Relaxed structures from a DFT study of a Si vacancy near the interface of SiO2 on 4H-SiC(11-20)

They can include metastable forms and reference structures, such as a clean host or a free molecule. Learned potentials proposed many of the starting structures, and made any amorphous part.

A periodic cell (C80H4O57Si105, charge +1, net moment 1 μB), relaxed in r2SCAN:
246
Lattice="10.6618 0 0 0 10.0772 0 0.455 0.5969 26.1351" pbc="T T T"
O 10.358 7.048 0.456
Si 2.664 0.091 0.554
C 2.758 2.017 0.567
C 8.095 2.076 0.555
C 0.886 9.348 0.61
C 6.422 9.51 0.591
Si 0.963 2.551 0.721
C 0.911 4.479 0.74
Si 4.571 5.167 0.721
Si 9.936 5.309 0.747
C 4.584 7.065 0.686
Si 6.392 7.63 0.692
Si 8.115 0.145 0.804
Si 6.324 2.725 0.774
C 6.349 4.616 0.822
Si 1.281 7.582 0.806
Si 5.39 0.137 2.132
Si 8.993 2.699 2.129
C 3.587 9.59 2.143
C 0.061 1.947 2.21
C 5.419 2.025 2.234
Si 3.649 2.63 2.167
C 3.656 4.521 2.22
C 9.024 4.627 2.219
Si 3.693 7.693 2.245
Si 0.04 10.097 2.205
Si 1.885 5.11 2.272
Si 7.262 5.259 2.317
C 1.933 6.987 2.334
C 7.385 7.181 2.285
C 8.931 9.425 2.331
C 8.746 7.883 2.629
Si 2.745 0.145 3.728
C 2.743 2.04 3.72
C 8.096 2.072 3.7
C 9.733 7.19 3.654
C 0.977 9.58 3.741
C 6.281 9.614 3.718
Si 8.064 0.166 3.792
Si 0.954 2.638 3.763
Si 6.309 2.673 3.769
C 0.955 4.545 3.782
C 6.326 4.572 3.792
Si 4.542 5.179 3.772
Si 9.846 5.242 3.769
C 4.562 7.081 3.763
Si 0.93 7.71 3.768
Si 6.328 7.737 3.785
Si 5.403 0.162 5.285
Si 10.74 0.152 5.302
C 10.744 2.043 5.303
C 5.418 2.056 5.3
Si 3.636 2.671 5.283
Si 8.975 2.688 5.282
C 3.641 4.561 5.299
C 8.977 4.584 5.3
Si 1.859 5.181 5.318
Si 7.195 5.204 5.336
C 1.829 7.078 5.295
C 7.192 7.1 5.316
Si 3.628 7.71 5.293
Si 8.951 7.74 5.316
C 3.629 9.599 5.273
C 8.955 9.622 5.318
Si 2.749 0.157 6.832
C 2.753 2.051 6.822
C 8.083 2.067 6.826
Si 4.529 5.196 6.849
Si 9.867 5.202 6.848
C 4.519 7.092 6.826
C 9.862 7.097 6.831
Si 6.299 7.724 6.848
C 0.972 9.604 6.835
C 6.298 9.612 6.826
Si 8.076 0.172 6.854
Si 0.975 2.674 6.853
Si 6.303 2.682 6.851
C 0.979 4.562 6.853
C 6.307 4.57 6.857
Si 0.974 7.715 6.852
C 5.419 2.058 8.388
C 10.749 2.058 8.394
Si 3.641 2.677 8.374
Si 8.973 2.686 8.381
C 3.648 4.566 8.383
C 8.981 4.574 8.378
Si 1.873 5.198 8.397
Si 7.203 5.203 8.394
C 1.871 7.094 8.381
C 7.2 7.098 8.375
Si 3.646 7.717 8.375
Si 8.977 7.724 8.382
C 3.639 9.605 8.369
C 8.97 9.613 8.38
Si 5.415 10.24 8.381
Si 10.748 10.24 8.389
C 2.752 2.052 9.903
C 8.085 2.061 9.918
Si 0.978 2.683 9.949
Si 6.308 2.682 9.939
C 0.993 4.571 9.936
C 6.323 4.571 9.931
Si 4.547 5.198 9.928
Si 9.88 5.204 9.918
C 4.55 7.092 9.897
C 9.882 7.099 9.91
Si 0.992 7.723 9.929
Si 6.325 7.723 9.919
C 0.975 9.615 9.927
C 6.307 9.613 9.917
Si 2.753 10.236 9.92
Si 8.085 10.242 9.924
Si 3.636 2.675 11.441
C 7.245 7.101 11.444
Si 3.671 7.708 11.438
C 5.413 2.062 11.482
C 10.743 2.075 11.51
Si 8.972 2.687 11.461
C 3.665 4.558 11.464
C 9.003 4.575 11.451
Si 1.898 5.205 11.479
Si 7.224 5.204 11.466
C 1.896 7.099 11.457
Si 9.017 7.731 11.46
C 3.645 9.598 11.457
C 8.975 9.617 11.455
Si 5.41 10.247 11.463
Si 10.751 10.252 11.48
C 2.71 2.032 12.923
C 4.62 7.033 12.912
C 8.055 2.044 12.989
Si 6.302 2.685 13.042
C 6.351 4.569 13.021
Si 4.57 5.156 13.015
Si 9.925 5.228 12.97
C 9.928 7.111 13.001
Si 1.05 7.739 13.02
Si 6.356 7.737 12.965
C 0.973 9.616 13.015
C 6.277 9.627 12.994
Si 2.74 10.228 13
Si 8.056 10.224 12.993
Si 0.992 2.721 13.068
C 1.056 4.619 13.053
Si 8.946 2.728 14.436
Si 3.846 7.676 14.425
Si 3.542 2.591 14.453
C 9.016 4.608 14.476
Si 7.269 5.301 14.497
C 2.056 7.204 14.548
C 7.243 7.161 14.51
Si 9.001 7.7 14.53
C 3.701 9.518 14.493
C 8.964 9.555 14.472
Si 10.673 10.212 14.523
C 5.332 2.037 14.573
C 10.69 2.031 14.589
C 3.704 4.496 14.609
Si 1.969 5.323 14.612
Si 5.428 10.22 14.594
H 8.472 9.931 15.377
H 2.841 2.075 15.644
O 0.937 5.047 15.838
O 4.761 7.269 15.764
O 3.038 9.48 15.819
O 5.453 2.689 15.886
O 6.431 5.003 15.865
Si 9.991 5.308 15.919
O 9.686 6.92 15.853
O 0.536 9.458 15.877
O 6.188 9.473 15.851
O 8.406 2.338 15.951
O 0.297 2.428 15.998
Si 4.984 4.283 16.002
Si 6.303 7.828 16.004
Si 1.766 8.406 15.979
Si 9.634 2.801 16.935
O 9.563 4.42 17.221
O 1.677 7.619 17.382
O 4.418 4.623 17.465
O 7.008 7.53 17.456
O 9.604 2.047 18.329
Si 7.3 8.153 18.948
Si 4.665 4.3 19.017
Si 1.842 7.837 18.97
O 8.755 8.894 19.025
O 3.442 8.045 19.168
O 5.995 9.09 19.198
O 4.182 2.807 19.319
O 6.224 4.4 19.426
O 0.778 8.994 19.398
O 3.786 10.434 19.631
Si 4.517 9.038 19.845
Si 9.348 2.151 19.913
O 3.826 5.316 19.923
O 1.518 6.554 19.917
Si 9.979 9.272 20.047
Si 3.405 1.763 20.237
O 1.822 2.064 20.212
O 7.385 7.13 20.204
O 7.815 2.481 20.263
O 9.787 0.727 20.496
O 10.254 3.283 20.627
Si 6.958 3.763 20.724
Si 2.574 5.733 20.838
Si 1.054 3.036 21.245
O 1.811 4.447 21.437
O 7.878 4.896 21.406
O 4.684 8.654 21.408
O 9.946 8.516 21.48
Si 7.406 6.415 21.655
O 3.798 1.795 21.805
O 5.872 3.335 21.833
O 3.202 6.578 22.08
O 5.891 6.45 22.245
Si 4.578 7.382 22.39
Si 5.075 2.226 22.67
O 0.982 2.334 22.725
O 8.406 7.029 22.798
O 6.011 0.942 22.938
Si 9.235 8.425 22.915
O 8.142 9.57 23.234
Si 7.261 0.66 23.909
O 4.574 7.926 23.913
O 8.177 2.002 23.954
O 4.563 2.83 24.072
Si 0.87 3.139 24.113
O 10.072 3.834 24.121
O 10.431 8.505 24.079
O 2.244 3.998 24.322
O 7.634 4.549 24.477
Si 8.681 3.289 24.779
Si 3.64 3.615 25.117
Si 4.074 8.344 25.361
O 6.521 10.459 25.354
O 0.774 2.354 25.543
O 4.322 5.041 25.547
Si 7.758 5.823 25.502
O 7.428 7.441 25.461
Si 10.632 9.183 25.539
O 3.857 9.972 25.456
O 2.569 7.709 25.62
H 6.031 2.91 25.723
O 9.382 5.826 25.656
O 9.345 10.107 25.678
H 1.911 5.442 26.002

A periodic cell (C80H4O57Si105), relaxed in r2SCAN:
246
Lattice="10.6618 0 0 0 10.0772 0 0.455 0.5969 26.1351" pbc="T T T"
C 4.465 7.132 0.49
Si 2.796 0.174 0.642
C 2.801 2.09 0.608
C 8.066 2.065 0.612
Si 4.567 5.237 0.663
Si 7.986 0.105 0.773
Si 0.991 2.652 0.793
C 0.885 4.562 0.818
C 1.065 9.543 0.799
Si 6.309 2.735 0.86
C 6.332 4.659 0.886
Si 9.872 5.406 0.898
Si 1.143 7.712 0.949
C 9.937 7.348 1.015
C 6.411 9.419 0.977
Si 3.696 2.676 2.197
Si 8.968 2.734 2.167
C 3.684 4.571 2.216
Si 3.759 7.732 2.182
C 3.665 9.621 2.217
Si 5.469 0.09 2.269
Si 0.142 0.183 2.269
C 5.442 2.015 2.323
C 0.077 2.066 2.291
C 8.943 4.669 2.315
Si 1.916 5.175 2.29
C 9.506 7.976 2.311
C 9.082 9.424 2.292
Si 7.156 5.349 2.427
C 2.003 7.048 2.369
C 9.87 7.245 3.622
C 8.13 2.036 3.735
C 4.606 7.077 3.736
Si 6.411 7.608 3.712
Si 8.136 0.113 3.799
Si 2.816 0.18 3.767
C 2.782 2.076 3.754
Si 0.999 2.694 3.815
Si 6.34 2.652 3.82
C 0.999 4.587 3.819
Si 4.556 5.181 3.784
Si 9.893 5.258 3.782
Si 1.082 7.758 3.819
C 6.374 9.544 3.823
C 1.045 9.633 3.798
C 6.319 4.538 3.878
Si 5.485 0.127 5.343
Si 0.143 0.176 5.342
C 0.13 2.064 5.348
Si 3.685 2.674 5.31
Si 9.019 2.686 5.296
C 3.673 4.566 5.327
C 9.024 4.595 5.326
Si 1.904 5.2 5.347
C 1.916 7.097 5.345
C 7.267 7.079 5.319
Si 3.713 7.722 5.287
Si 9.016 7.76 5.29
C 3.697 9.607 5.31
C 9.028 9.63 5.346
C 5.461 2.03 5.352
Si 7.237 5.192 5.37
C 4.589 7.095 6.832
C 9.922 7.105 6.82
Si 6.369 7.721 6.85
Si 2.809 0.163 6.855
Si 8.132 0.175 6.873
C 2.797 2.057 6.852
C 8.131 2.072 6.852
Si 1.022 2.686 6.883
Si 6.348 2.675 6.879
C 1.023 4.574 6.883
C 6.351 4.564 6.895
Si 4.579 5.199 6.86
Si 9.913 5.208 6.864
Si 1.035 7.73 6.874
C 1.031 9.616 6.872
C 6.363 9.604 6.888
C 5.463 2.056 8.42
C 10.793 2.065 8.425
Si 3.687 2.681 8.393
Si 9.019 2.691 8.399
C 3.694 4.571 8.401
C 9.027 4.579 8.4
Si 1.92 5.205 8.415
Si 7.25 5.203 8.415
C 1.926 7.101 8.401
C 7.258 7.096 8.389
Si 3.704 7.721 8.377
Si 9.03 7.728 8.38
C 3.693 9.608 8.394
C 9.024 9.617 8.401
Si 5.469 10.239 8.412
Si 10.799 10.249 8.412
C 2.794 2.056 9.922
C 8.127 2.064 9.939
Si 4.591 5.201 9.937
Si 9.924 5.208 9.931
C 4.599 7.095 9.904
C 9.931 7.104 9.916
Si 1.041 7.729 9.938
Si 6.375 7.725 9.926
C 1.022 9.62 9.95
C 6.356 9.614 9.947
Si 2.799 10.24 9.934
Si 8.132 10.245 9.939
Si 1.021 2.689 9.97
Si 6.35 2.685 9.959
C 1.036 4.576 9.955
C 6.367 4.573 9.953
Si 3.714 7.712 11.437
C 5.451 2.065 11.502
C 10.781 2.081 11.534
Si 3.675 2.679 11.454
Si 9.011 2.692 11.477
C 3.704 4.561 11.473
C 9.044 4.58 11.466
Si 1.938 5.209 11.49
Si 7.266 5.207 11.479
C 1.938 7.103 11.465
C 7.29 7.103 11.453
Si 9.06 7.735 11.464
C 3.687 9.602 11.47
C 9.017 9.621 11.472
Si 5.452 10.25 11.479
Si 10.791 10.259 11.494
C 2.742 2.036 12.935
C 4.662 7.036 12.907
C 8.093 2.049 13.006
C 6.388 4.571 13.034
Si 4.608 5.159 13.016
Si 9.961 5.233 12.981
C 9.963 7.115 13.008
Si 1.083 7.745 13.018
Si 6.396 7.74 12.966
C 1.007 9.622 13.029
C 6.316 9.63 13.008
Si 2.774 10.233 13.005
Si 8.094 10.228 13.005
Si 1.025 2.726 13.09
Si 6.339 2.688 13.056
C 1.09 4.622 13.063
Si 3.87 7.68 14.405
Si 3.576 2.596 14.459
Si 8.977 2.735 14.455
C 9.048 4.614 14.487
Si 7.299 5.303 14.508
C 2.087 7.206 14.53
C 7.273 7.162 14.514
Si 9.032 7.703 14.538
C 3.734 9.522 14.49
C 8.997 9.559 14.485
Si 10.705 10.218 14.536
C 5.364 2.04 14.584
C 10.719 2.037 14.622
C 3.735 4.5 14.601
Si 2.002 5.327 14.612
Si 5.459 10.222 14.598
H 8.502 9.931 15.39
H 2.872 2.089 15.653
O 4.769 7.261 15.743
O 0.97 5.046 15.838
O 3.067 9.48 15.812
O 5.475 2.696 15.896
O 6.452 5.007 15.872
Si 10.025 5.312 15.928
O 9.717 6.924 15.86
O 0.569 9.459 15.884
O 6.207 9.467 15.855
O 0.306 2.419 16.044
O 8.42 2.354 15.965
Si 5.001 4.291 15.998
Si 6.304 7.819 15.988
Si 1.796 8.403 15.954
Si 9.634 2.811 16.971
O 9.591 4.435 17.232
O 1.695 7.565 17.314
O 4.379 4.631 17.433
O 6.948 7.491 17.446
O 9.539 2.085 18.375
Si 1.781 7.764 18.908
Si 7.169 8.128 18.935
Si 4.583 4.239 18.977
O 8.652 8.796 19.024
O 5.885 9.108 19.139
O 4.02 2.761 19.214
O 3.364 7.998 19.17
O 0.696 8.913 19.291
O 6.152 4.28 19.353
O 3.664 10.401 19.633
O 1.421 6.432 19.761
Si 4.424 9.02 19.832
O 3.762 5.248 19.905
Si 9.268 2.078 19.965
Si 9.918 9.162 19.997
Si 3.28 1.746 20.201
O 1.688 2.003 20.205
O 7.11 7.087 20.161
O 7.734 2.426 20.324
O 9.719 0.618 20.439
Si 6.866 3.731 20.704
Si 2.454 5.659 20.749
O 10.143 3.172 20.762
Si 0.978 2.955 21.305
O 1.712 4.388 21.39
O 7.731 4.917 21.368
O 9.96 8.324 21.383
O 4.602 8.629 21.387
Si 7.155 6.403 21.626
O 3.675 1.87 21.758
O 5.725 3.412 21.789
O 2.99 6.592 21.951
O 5.656 6.4 22.258
Si 4.354 7.361 22.356
Si 4.976 2.257 22.613
O 5.939 0.977 22.66
O 8.121 7.121 22.702
O 1.006 2.279 22.79
Si 9.119 8.39 22.761
O 8.289 9.777 22.777
Si 7.143 10.56 23.616
O 4.139 7.887 23.852
O 7.794 1.896 24.147
O 4.512 2.792 24.064
O 9.929 3.582 24.079
O 10.107 8.28 24.062
Si 0.81 3.079 24.184
O 2.187 3.978 24.357
O 6.418 9.459 24.546
O 7.611 4.529 24.561
Si 8.539 3.168 24.834
Si 3.623 3.63 25.121
Si 3.753 8.355 25.32
O 4.322 5.059 25.506
O 7.479 7.405 25.489
Si 10.214 9.015 25.499
O 3.768 10.004 25.455
O 9.021 10.084 25.543
Si 7.8 5.809 25.586
O 0.873 9.997 25.612
O 0.74 2.446 25.679
O 9.433 5.764 25.709
O 2.259 7.764 25.686
H 5.987 2.935 25.817
Si 6.496 8.673 25.995
H 1.831 5.536 26.053

A periodic cell (C80H4O57Si105, charge +1, net moment 1 μB), relaxed in r2SCAN:
246
Lattice="10.6618 0 0 0 10.0772 0 0.455 0.5969 26.1351" pbc="T T T"
Si 2.823 0.116 0.633
C 2.837 2.039 0.594
C 8.147 2.047 0.562
C 6.44 9.529 0.607
Si 4.62 5.183 0.74
C 4.598 7.069 0.693
Si 1.043 7.563 0.692
Si 6.394 7.656 0.683
C 1.083 9.473 0.692
Si 8.164 0.087 0.752
Si 1.032 2.566 0.78
Si 6.382 2.734 0.788
C 0.984 4.458 0.794
C 6.412 4.636 0.853
Si 10.021 5.328 0.901
Si 9.033 2.674 2.147
Si 0.114 0.066 2.212
Si 5.452 0.15 2.159
Si 3.698 2.658 2.186
C 3.702 4.544 2.246
Si 3.675 7.705 2.223
C 3.681 9.603 2.204
C 0.101 1.972 2.261
C 5.469 2.039 2.252
C 9.044 4.565 2.284
Si 1.924 5.152 2.284
C 1.894 7.03 2.276
C 7.473 7.187 2.285
C 9 9.364 2.304
Si 7.311 5.237 2.355
C 8.805 7.86 2.619
C 9.745 7.196 3.638
Si 2.797 0.161 3.747
C 8.135 2.042 3.715
C 2.783 2.057 3.738
Si 0.975 7.727 3.749
C 6.339 9.608 3.735
Si 8.106 0.151 3.804
Si 0.992 2.658 3.79
Si 6.35 2.669 3.785
C 0.992 4.567 3.805
C 6.362 4.572 3.824
Si 4.577 5.183 3.787
Si 9.871 5.218 3.799
C 4.586 7.084 3.75
Si 6.347 7.741 3.809
C 1.026 9.594 3.752
Si 0.126 0.159 5.31
Si 5.441 0.167 5.301
C 0.119 2.048 5.325
C 5.452 2.058 5.314
Si 3.67 2.679 5.297
Si 9.01 2.678 5.298
C 3.674 4.569 5.316
C 9.004 4.578 5.329
Si 1.893 5.192 5.332
C 1.862 7.089 5.292
C 7.218 7.099 5.328
Si 3.663 7.717 5.295
Si 8.969 7.748 5.343
C 3.67 9.606 5.292
C 8.999 9.619 5.324
Si 7.225 5.198 5.361
Si 2.783 0.162 6.844
C 2.784 2.056 6.835
C 8.112 2.066 6.839
C 4.547 7.095 6.833
C 9.895 7.094 6.831
C 1.006 9.607 6.845
C 6.332 9.613 6.837
Si 8.108 0.175 6.865
Si 1.007 2.679 6.87
Si 6.332 2.683 6.866
C 1.01 4.567 6.867
C 6.333 4.571 6.877
Si 4.556 5.199 6.863
Si 9.898 5.196 6.867
Si 1.01 7.721 6.853
Si 6.322 7.726 6.864
C 5.444 2.059 8.398
C 10.774 2.06 8.406
Si 3.666 2.68 8.386
Si 9 2.687 8.395
C 3.673 4.569 8.395
C 9.005 4.575 8.394
Si 1.898 5.2 8.409
Si 7.228 5.203 8.41
C 1.895 7.097 8.386
C 7.227 7.099 8.383
Si 3.67 7.72 8.382
Si 9.001 7.726 8.39
C 3.667 9.608 8.38
C 8.998 9.613 8.386
Si 5.441 10.243 8.392
Si 10.776 10.244 8.397
C 2.773 2.054 9.91
C 8.105 2.062 9.928
C 1.013 4.573 9.945
C 6.343 4.572 9.942
Si 4.567 5.199 9.938
Si 9.901 5.205 9.932
C 4.571 7.094 9.901
C 9.903 7.1 9.915
Si 1.013 7.726 9.933
Si 6.346 7.725 9.927
C 0.997 9.617 9.933
C 6.329 9.614 9.924
Si 2.775 10.239 9.928
Si 8.107 10.244 9.932
Si 0.999 2.685 9.96
Si 6.329 2.683 9.95
Si 3.653 2.677 11.448
C 7.262 7.101 11.448
Si 3.686 7.71 11.438
C 5.43 2.064 11.489
C 10.759 2.077 11.517
Si 8.989 2.689 11.473
C 3.68 4.559 11.469
C 9.019 4.577 11.461
Si 1.914 5.207 11.488
Si 7.241 5.204 11.478
C 1.911 7.101 11.46
Si 9.032 7.733 11.466
C 3.661 9.6 11.462
C 8.991 9.619 11.461
Si 5.426 10.249 11.469
Si 10.767 10.255 11.485
C 2.722 2.033 12.925
C 4.632 7.034 12.907
C 8.069 2.046 13.001
C 6.363 4.569 13.029
Si 4.581 5.156 13.019
Si 9.935 5.229 12.981
C 9.937 7.112 13.006
Si 1.057 7.741 13.02
Si 6.367 7.737 12.965
C 0.983 9.617 13.018
C 6.289 9.628 12.997
Si 2.749 10.23 13.002
Si 8.068 10.226 13
Si 1.004 2.723 13.074
Si 6.316 2.686 13.052
C 1.066 4.62 13.057
Si 3.842 7.678 14.41
Si 3.552 2.592 14.455
Si 8.959 2.73 14.451
C 9.022 4.61 14.487
Si 7.272 5.298 14.509
C 2.058 7.204 14.539
C 7.246 7.158 14.509
Si 9.005 7.702 14.537
C 3.706 9.52 14.491
C 8.973 9.557 14.478
Si 10.682 10.215 14.527
C 5.341 2.038 14.579
C 10.704 2.034 14.596
C 3.709 4.496 14.604
Si 1.977 5.324 14.613
Si 5.433 10.22 14.595
H 8.48 9.932 15.383
H 2.849 2.075 15.645
O 4.744 7.257 15.744
O 0.945 5.053 15.839
O 3.045 9.474 15.817
O 6.184 9.463 15.847
O 5.452 2.69 15.893
O 6.422 5.003 15.872
Si 10 5.314 15.927
O 9.688 6.925 15.86
O 0.545 9.461 15.877
O 8.43 2.339 15.971
O 0.319 2.432 16.002
Si 4.974 4.284 16.008
Si 6.28 7.816 15.985
Si 1.769 8.402 15.973
Si 9.662 2.807 16.95
O 9.579 4.426 17.229
O 4.352 4.618 17.448
O 6.93 7.485 17.439
O 1.658 7.597 17.36
O 9.661 2.066 18.35
Si 7.178 8.155 18.907
O 8.615 8.923 18.92
Si 4.562 4.301 19.01
Si 1.742 7.821 18.955
O 5.868 9.086 19.143
O 3.327 8.05 19.212
O 4.07 2.812 19.319
O 0.648 8.969 19.324
O 6.127 4.39 19.391
O 3.694 10.441 19.656
Si 9.307 2.134 19.919
O 3.72 5.318 19.913
O 1.401 6.531 19.884
Si 4.42 9.041 19.856
Si 9.842 9.246 19.952
O 7.757 2.48 20.171
O 7.247 7.136 20.158
Si 3.325 1.77 20.269
O 1.741 2.059 20.265
O 9.687 0.683 20.476
O 10.167 3.235 20.727
Si 6.892 3.743 20.663
Si 2.465 5.742 20.827
Si 0.987 3.029 21.312
O 7.79 4.896 21.338
O 9.711 8.399 21.314
O 4.631 8.661 21.414
O 1.72 4.458 21.454
Si 7.229 6.384 21.588
O 3.748 1.808 21.83
O 5.832 3.308 21.787
O 3.06 6.631 22.053
O 5.707 6.367 22.154
Si 4.464 7.378 22.382
Si 5.042 2.235 22.672
O 0.982 2.341 22.795
O 8.155 7.031 22.756
Si 9.043 8.38 22.769
O 5.979 0.964 22.962
O 8.076 9.609 23.157
O 10.271 8.354 23.84
Si 7.252 0.693 23.905
O 4.522 7.901 23.913
O 8.181 2.035 23.953
O 4.596 2.869 24.081
Si 0.903 3.168 24.173
O 10.109 3.879 24.153
O 2.288 4.014 24.351
O 7.742 4.607 24.539
Si 8.73 3.296 24.797
Si 3.685 3.641 25.144
Si 10.586 9.059 25.245
Si 4.033 8.326 25.374
O 1.158 10.139 25.376
O 6.548 10.505 25.374
O 7.439 7.467 25.473
O 3.939 9.96 25.515
O 0.768 2.457 25.629
O 4.379 5.061 25.567
Si 7.861 5.875 25.56
O 2.547 7.685 25.631
O 9.299 9.972 25.636
H 6.08 2.953 25.732
O 9.482 6.007 25.77
H 1.951 5.448 26.049

A periodic cell (C80H4O57Si105, charge -1, net moment 1 μB), relaxed in r2SCAN:
246
Lattice="10.6618 0 0 0 10.0772 0 0.455 0.5969 26.1351" pbc="T T T"
C 2.842 2.001 0.601
C 8.151 2.063 0.563
C 6.459 9.52 0.601
Si 2.798 0.069 0.651
Si 8.193 0.095 0.733
C 4.588 7.051 0.701
Si 0.852 7.448 0.702
Si 6.394 7.639 0.69
C 1.066 9.45 0.707
Si 1.042 2.555 0.809
Si 6.392 2.736 0.797
C 1.008 4.4 0.825
Si 4.631 5.174 0.756
C 6.419 4.626 0.862
Si 10.107 5.428 0.939
Si 9.044 2.703 2.149
Si 0.103 0.059 2.196
Si 5.463 0.139 2.157
Si 3.706 2.643 2.186
Si 3.663 7.687 2.235
C 3.695 9.59 2.214
C 0.102 1.968 2.281
C 5.478 2.031 2.259
C 3.715 4.528 2.26
C 9.062 4.578 2.29
Si 1.933 5.152 2.285
Si 7.331 5.253 2.349
C 1.912 7.027 2.284
C 7.424 7.181 2.289
C 8.991 9.417 2.304
C 8.817 7.866 2.594
Si 2.794 0.146 3.739
C 2.789 2.044 3.745
C 8.138 2.053 3.727
C 9.766 7.19 3.68
Si 0.977 7.704 3.733
C 6.343 9.608 3.741
Si 8.12 0.154 3.773
Si 0.996 2.656 3.789
Si 6.363 2.674 3.783
C 1.005 4.555 3.82
C 6.372 4.573 3.828
Si 4.59 5.184 3.787
Si 9.889 5.238 3.788
C 4.589 7.08 3.77
Si 6.361 7.731 3.779
C 1.026 9.583 3.753
Si 0.125 0.15 5.294
Si 5.448 0.16 5.285
C 0.122 2.043 5.333
C 5.456 2.055 5.319
Si 3.675 2.674 5.289
Si 9.014 2.684 5.287
C 3.681 4.563 5.324
C 9.017 4.58 5.337
Si 1.898 5.19 5.326
C 1.867 7.085 5.307
C 7.226 7.1 5.331
Si 3.665 7.708 5.287
Si 8.99 7.74 5.312
C 3.673 9.6 5.298
C 9.001 9.62 5.324
Si 7.24 5.204 5.35
Si 2.786 0.156 6.833
Si 8.114 0.17 6.846
C 2.787 2.051 6.839
C 8.116 2.065 6.844
C 4.554 7.092 6.84
C 9.896 7.096 6.848
Si 1.009 7.716 6.846
Si 6.332 7.722 6.846
C 1.008 9.604 6.848
C 6.336 9.611 6.841
Si 1.009 2.676 6.86
Si 6.338 2.681 6.855
C 1.015 4.564 6.876
C 6.341 4.569 6.879
Si 4.564 5.197 6.854
Si 9.902 5.201 6.86
C 5.447 2.056 8.401
C 10.777 2.057 8.411
Si 3.669 2.677 8.376
Si 9.002 2.685 8.385
C 3.678 4.566 8.399
C 9.01 4.573 8.399
Si 1.903 5.199 8.401
Si 7.233 5.202 8.4
C 1.9 7.095 8.393
C 7.231 7.097 8.387
Si 3.675 7.717 8.372
Si 9.008 7.722 8.381
C 3.67 9.605 8.383
C 9 9.612 8.389
Si 5.446 10.239 8.379
Si 10.778 10.24 8.385
C 2.775 2.051 9.912
C 8.108 2.059 9.931
Si 6.331 2.681 9.94
C 1.017 4.571 9.949
C 6.347 4.57 9.944
Si 4.571 5.197 9.929
Si 9.904 5.203 9.924
C 4.575 7.091 9.904
C 9.906 7.098 9.923
Si 1.017 7.723 9.926
Si 6.35 7.722 9.917
C 0.999 9.614 9.935
C 6.332 9.611 9.926
Si 2.778 10.235 9.918
Si 8.111 10.241 9.921
Si 1.001 2.683 9.951
Si 3.655 2.674 11.44
C 7.266 7.099 11.45
Si 3.69 7.707 11.43
C 5.432 2.061 11.49
C 10.76 2.075 11.519
Si 8.99 2.686 11.465
C 3.683 4.556 11.47
C 9.022 4.574 11.463
Si 1.917 5.204 11.48
Si 7.244 5.202 11.469
C 1.914 7.098 11.463
Si 9.036 7.73 11.46
C 3.664 9.597 11.462
C 8.993 9.617 11.462
Si 5.43 10.246 11.46
Si 10.77 10.252 11.477
C 2.723 2.03 12.925
C 4.635 7.031 12.906
C 8.071 2.044 13.002
Si 6.317 2.683 13.044
C 6.366 4.566 13.028
Si 4.584 5.154 13.011
Si 9.937 5.227 12.974
C 9.939 7.11 13.009
Si 1.06 7.739 13.014
Si 6.37 7.734 12.959
C 0.985 9.615 13.018
C 6.293 9.625 12.996
Si 2.752 10.227 12.995
Si 8.071 10.223 12.993
Si 1.005 2.72 13.068
C 1.069 4.617 13.058
Si 3.554 2.59 14.448
Si 8.96 2.729 14.447
Si 3.844 7.675 14.403
C 9.025 4.609 14.484
Si 7.274 5.297 14.503
C 2.061 7.202 14.538
C 7.248 7.157 14.509
Si 9.006 7.701 14.532
C 3.708 9.517 14.487
C 8.975 9.555 14.477
Si 10.685 10.212 14.522
C 5.342 2.035 14.575
C 10.705 2.033 14.596
C 3.712 4.493 14.602
Si 1.979 5.322 14.606
Si 5.435 10.216 14.586
H 8.483 9.93 15.382
H 2.857 2.077 15.644
O 4.743 7.256 15.741
O 0.947 5.054 15.836
O 3.047 9.474 15.815
O 6.183 9.461 15.845
O 5.457 2.687 15.891
O 6.426 5 15.869
Si 10.002 5.315 15.92
O 9.689 6.925 15.859
O 0.549 9.459 15.875
O 8.43 2.342 15.97
O 0.318 2.431 16.005
Si 4.977 4.28 16.003
Si 6.279 7.813 15.982
Si 1.773 8.399 15.969
Si 9.661 2.812 16.95
O 9.58 4.433 17.224
O 4.356 4.616 17.441
O 6.915 7.478 17.439
O 1.663 7.593 17.355
O 9.654 2.083 18.352
Si 7.163 8.151 18.91
O 8.587 8.944 18.886
Si 4.554 4.321 19.011
Si 1.722 7.836 18.953
O 5.848 9.071 19.148
O 3.295 8.098 19.22
O 4.013 2.856 19.334
O 0.615 8.978 19.284
O 6.119 4.387 19.388
O 3.739 10.479 19.659
Si 9.302 2.151 19.928
O 3.724 5.378 19.875
O 1.39 6.543 19.878
Si 4.409 9.055 19.882
Si 9.812 9.255 19.929
O 7.755 2.506 20.172
O 7.247 7.133 20.153
Si 3.317 1.784 20.294
O 1.724 2.021 20.287
O 9.67 0.69 20.458
O 10.174 3.24 20.73
Si 6.88 3.76 20.678
Si 2.465 5.751 20.814
Si 0.99 3.016 21.332
O 7.776 4.916 21.343
O 9.668 8.391 21.262
O 1.746 4.44 21.403
O 4.601 8.669 21.435
Si 7.233 6.411 21.609
O 3.743 1.825 21.846
O 5.807 3.319 21.779
O 3.052 6.629 22.04
O 5.705 6.399 22.154
Si 4.444 7.385 22.416
Si 5.04 2.246 22.698
O 8.172 7.065 22.748
O 0.989 2.347 22.808
Si 9.05 8.431 22.756
O 5.978 0.979 22.962
O 8.039 9.64 23.092
O 10.307 8.5 23.751
Si 7.257 0.708 23.919
O 8.152 2.073 23.94
O 4.456 7.872 23.941
O 4.601 2.886 24.092
O 10.102 3.873 24.12
Si 0.897 3.172 24.202
O 2.298 3.997 24.344
O 7.756 4.632 24.541
Si 8.73 3.313 24.813
Si 3.679 3.627 25.178
Si 10.612 9.1 25.243
Si 3.953 8.278 25.424
O 1.185 10.203 25.394
O 6.544 10.497 25.368
O 7.44 7.457 25.467
O 3.921 9.915 25.531
O 9.3 10.074 25.548
O 4.382 5.045 25.584
Si 7.902 5.88 25.594
O 0.743 2.489 25.654
H 6.086 2.944 25.746
O 2.478 7.633 25.669
O 9.509 5.997 25.807
H 1.983 5.409 26.093
